Relaxed structures: InSb2O4Br

One point defect at a time was put into InSb2O4Br: O vacancy; Br vacancy; Sb-on-In antisite. The perfect cell has 32 atoms. Its lattice was held, and the atoms relaxed.

InSb2O4Br (P4/mmm), relaxed in r2SCAN+rVV10:
{"group": "P4/mmm", "cell": {"a": 3.727, "c": 8.97}, "sites": [["Br", "1b", 0, 0, 0.5], ["In", "1a", 0, 0, 0], ["O", "4i", 0, 0.5, 0.1485], ["Sb", "2h", 0.5, 0.5, 0.2673]]}

A neutral O vacancy in InSb2O4Br (P4/mmm), 32-atom cell, relaxed in r2SCAN:
{"group": "Imm2", "cell": {"a": 7.471, "b": 7.471, "c": 18.153}, "sites": [["Br", "4c", 0.2483, 0.5, 0.0008], ["Br", "4c", 0.2487, 0, 0.0003], ["In", "4c", 0.2415, 0.5, 0.7489], ["In", "4c", 0.2487, 0.5, 0.2505], ["O", "2a", 0, 0, 0.1891], ["O", "2a", 0, 0, 0.676], ["O", "2a", 0, 0, 0.8239], ["O", "2b", 0, 0.5, 0.1741], ["O", "2b", 0, 0.5, 0.3216], ["O", "2b", 0, 0.5, 0.6752], ["O", "2b", 0, 0.5, 0.8241], ["O", "8e", 0.2473, 0.256, 0.8221], ["O", "8e", 0.2486, 0.2489, 0.6754], ["Sb", "4d", 0, 0.2391, 0.382], ["Sb", "4d", 0, 0.2476, 0.6161], ["Sb", "4d", 0, 0.2491, 0.1193], ["Sb", "4d", 0, 0.2505, 0.8824]]}

A neutral O vacancy in InSb2O4Br (P4/mmm), 32-atom cell, relaxed in PBEsol:
{"group": "Imm2", "cell": {"a": 7.47, "b": 7.47, "c": 17.78}, "sites": [["Br", "4c", 0.2472, 0.5, 0.0006], ["Br", "4c", 0.248, 0, 0.9994], ["In", "4c", 0.2411, 0.5, 0.7486], ["In", "4c", 0.2484, 0.5, 0.2507], ["O", "2a", 0, 0, 0.1879], ["O", "2a", 0, 0, 0.6744], ["O", "2a", 0, 0, 0.825], ["O", "2b", 0, 0.5, 0.1741], ["O", "2b", 0, 0.5, 0.3249], ["O", "2b", 0, 0.5, 0.6733], ["O", "2b", 0, 0.5, 0.8252], ["O", "8e", 0.2483, 0.2489, 0.674], ["O", "8e", 0.2488, 0.2568, 0.8236], ["Sb", "4d", 0, 0.2389, 0.3856], ["Sb", "4d", 0, 0.2473, 0.6128], ["Sb", "4d", 0, 0.2487, 0.1166], ["Sb", "4d", 0, 0.2507, 0.8855]]}

A neutral O vacancy in InSb2O4Br (P4/mmm), 32-atom cell, relaxed in r2SCAN+rVV10:
{"group": "Imm2", "cell": {"a": 7.454, "b": 7.454, "c": 17.94}, "sites": [["Br", "4c", 0.2477, 0.5, 0.0011], ["Br", "4c", 0.249, 0, 0.9999], ["In", "4c", 0.2415, 0.5, 0.7489], ["In", "4c", 0.2488, 0.5, 0.2505], ["O", "2a", 0, 0, 0.1886], ["O", "2a", 0, 0, 0.6755], ["O", "2a", 0, 0, 0.8245], ["O", "2b", 0, 0.5, 0.1739], ["O", "2b", 0, 0.5, 0.3227], ["O", "2b", 0, 0.5, 0.6745], ["O", "2b", 0, 0.5, 0.8247], ["O", "8e", 0.2474, 0.2559, 0.8227], ["O", "8e", 0.2486, 0.2489, 0.6748], ["Sb", "4d", 0, 0.2387, 0.383], ["Sb", "4d", 0, 0.2476, 0.6148], ["Sb", "4d", 0, 0.249, 0.1181], ["Sb", "4d", 0, 0.2504, 0.8838]]}

A neutral Br vacancy in InSb2O4Br (P4/mmm), 32-atom cell, spin-polarized, relaxed in r2SCAN:
{"group": "I4/mmm", "cell": {"a": 7.471, "c": 18.153}, "sites": [["Br", "2b", 0, 0, 0.5], ["Br", "4c", 0, 0.5, 0], ["In", "4d", 0, 0.5, 0.25], ["In", "4e", 0, 0, 0.2541], ["O", "16n", 0, 0.2499, 0.3281], ["O", "16n", 0, 0.25, 0.1802], ["Sb", "16m", 0.2469, 0.2469, 0.1182]]}

A neutral Br vacancy in InSb2O4Br (P4/mmm), 32-atom cell, spin-polarized, relaxed in PBEsol:
{"group": "I4/mmm", "cell": {"a": 7.47, "c": 17.78}, "sites": [["Br", "2b", 0, 0, 0.5], ["Br", "4c", 0, 0.5, 0], ["In", "4d", 0, 0.5, 0.25], ["In", "4e", 0, 0, 0.253], ["O", "16n", 0, 0.2497, 0.1776], ["O", "16n", 0, 0.25, 0.3285], ["Sb", "16m", 0.2479, 0.2479, 0.115]]}

A neutral Br vacancy in InSb2O4Br (P4/mmm), 32-atom cell, spin-polarized, relaxed in r2SCAN+rVV10:
{"group": "I4/mmm", "cell": {"a": 7.454, "c": 17.94}, "sites": [["Br", "2b", 0, 0, 0.5], ["Br", "4c", 0, 0.5, 0], ["In", "4d", 0, 0.5, 0.25], ["In", "4e", 0, 0, 0.2544], ["O", "16n", 0, 0.2499, 0.1797], ["O", "16n", 0, 0.2502, 0.3289], ["Sb", "16m", 0.2465, 0.2465, 0.1168]]}

A neutral Sb-on-In antisite in InSb2O4Br (P4/mmm), 32-atom cell, relaxed in r2SCAN:
{"group": "I4/mmm", "cell": {"a": 7.471, "c": 18.153}, "sites": [["Br", "4d", 0, 0.5, 0.25], ["Br", "4e", 0, 0, 0.2482], ["In", "2b", 0, 0, 0.5], ["In", "4c", 0, 0.5, 0], ["O", "16n", 0, 0.2477, 0.4261], ["O", "16n", 0, 0.2589, 0.0767], ["Sb", "2a", 0, 0, 0], ["Sb", "16m", 0.247, 0.247, 0.3663]]}

A neutral Sb-on-In antisite in InSb2O4Br (P4/mmm), 32-atom cell, relaxed in PBEsol:
{"group": "I4/mmm", "cell": {"a": 7.47, "c": 17.78}, "sites": [["Br", "4d", 0, 0.5, 0.25], ["Br", "4e", 0, 0, 0.2485], ["In", "2b", 0, 0, 0.5], ["In", "4c", 0, 0.5, 0], ["O", "16n", 0, 0.2479, 0.4247], ["O", "16n", 0, 0.2588, 0.0781], ["Sb", "2a", 0, 0, 0], ["Sb", "16m", 0.2471, 0.2471, 0.3632]]}

A neutral Sb-on-In antisite in InSb2O4Br (P4/mmm), 32-atom cell, relaxed in r2SCAN+rVV10:
{"group": "I4/mmm", "cell": {"a": 7.454, "c": 17.94}, "sites": [["Br", "4d", 0, 0.5, 0.25], ["Br", "4e", 0, 0, 0.2479], ["In", "2b", 0, 0, 0.5], ["In", "4c", 0, 0.5, 0], ["O", "16n", 0, 0.2478, 0.4255], ["O", "16n", 0, 0.259, 0.0773], ["Sb", "2a", 0, 0, 0], ["Sb", "16m", 0.247, 0.247, 0.365]]}
